Relaxed structures: Fm-3m Ca(110) on P63/mmc Hf(10-11)

5 cells of Ca(110) on 6 of Hf(10-11), with [1-11] along [1-210]; the film is strained by +1.0% and −0.8% in the plane and +0.0% along its normal. The learned potential PET-MAD placed the film on the substrate, for up to three pairs of terminations. DFT then relaxed up to 6 Å on each side of the interface, with the rest of the substrate held and the rest of the film rigid, and the same atoms of each slab alone.

The strained slab of Fm-3m Ca(110) alone (Ca30), relaxed in r2SCAN+rVV10:
30
Lattice="-9.5482 0 0 -3.1827 -11.4574 0 0 0 23.04" pbc="T T F"
Ca -10.917 -11.421 6.732
Ca -4.546 -9.122 6.732
Ca -7.72 -6.821 6.729
Ca -1.357 -4.533 6.727
Ca -4.55 -2.255 6.73
Ca -7.725 -10.272 8.597
Ca -10.903 -7.979 8.595
Ca -4.537 -5.688 8.602
Ca -7.725 -3.399 8.606
Ca -1.363 -1.107 8.603
Ca -10.898 -11.418 10.517
Ca -4.531 -9.129 10.521
Ca -7.713 -6.84 10.518
Ca -1.348 -4.547 10.522
Ca -4.532 -2.254 10.521
Ca -7.71 -10.274 12.493
Ca -10.893 -7.982 12.493
Ca -4.528 -5.691 12.493
Ca -7.71 -3.4 12.493
Ca -1.345 -1.108 12.493
Ca -10.899 -11.424 14.426
Ca -4.533 -9.132 14.426
Ca -7.716 -6.841 14.426
Ca -1.351 -4.549 14.426
Ca -4.533 -2.258 14.426
Ca -7.717 -10.276 16.313
Ca -10.9 -7.984 16.313
Ca -4.535 -5.693 16.313
Ca -7.717 -3.401 16.313
Ca -1.352 -1.11 16.313
